Relaxed crystal structures

AgCo2F6 (P1), relaxed in r2SCAN+U:
{"group": "P1", "cell": {"a": 5.461, "b": 5.465, "c": 5.476, "alpha": 60.88, "beta": 60.52, "gamma": 60.56}, "sites": [["Ag", "1a", 0, 0, 0], ["Co", "1a", 0.2516, 0.2518, 0.2488], ["Co", "1a", 0.7515, 0.7528, 0.7495], ["F", "1a", 0.0048, 0.4321, 0.5775], ["F", "1a", 0.0355, 0.9455, 0.4958], ["F", "1a", 0.465, 0.5613, 0.9988], ["F", "1a", 0.4924, 0.065, 0.9278], ["F", "1a", 0.5655, 0.9723, 0.4434], ["F", "1a", 0.9447, 0.5395, 0.0474]]}

KCo2F6 (Cm), relaxed in r2SCAN+U:
{"group": "Cm", "cell": {"a": 12.603, "b": 7.31, "c": 7.349, "beta": 125.46}, "sites": [["K", "2a", 0, 0, 0], ["K", "2a", 0.229, 0, 0.7144], ["Co", "2a", 0.569, 0, 0.6936], ["Co", "2a", 0.5717, 0, 0.1973], ["Co", "4b", 0.3214, 0.2532, 0.2018], ["F", "2a", 0.2439, 0, 0.1124], ["F", "2a", 0.5013, 0, 0.8768], ["F", "2a", 0.6368, 0, 0.5105], ["F", "2a", 0.9014, 0, 0.2576], ["F", "4b", 0.1843, 0.3037, 0.2564], ["F", "4b", 0.1924, 0.3134, 0.8706], ["F", "4b", 0.4424, 0.1829, 0.1131], ["F", "4b", 0.4507, 0.1898, 0.5237]]}

KCo2F6 (Pmn21), relaxed in r2SCAN+U:
{"group": "Pmn2_1", "cell": {"a": 5.598, "b": 7.908, "c": 5.585}, "sites": [["K", "2a", 0, 0.0003, 0], ["Co", "2a", 0, 0.2597, 0.4996], ["Co", "2a", 0, 0.7407, 0.4971], ["F", "2a", 0, 0.0118, 0.4973], ["F", "2a", 0, 0.4884, 0.5097], ["F", "4b", 0.2454, 0.2366, 0.7467], ["F", "4b", 0.2458, 0.2395, 0.2539]]}
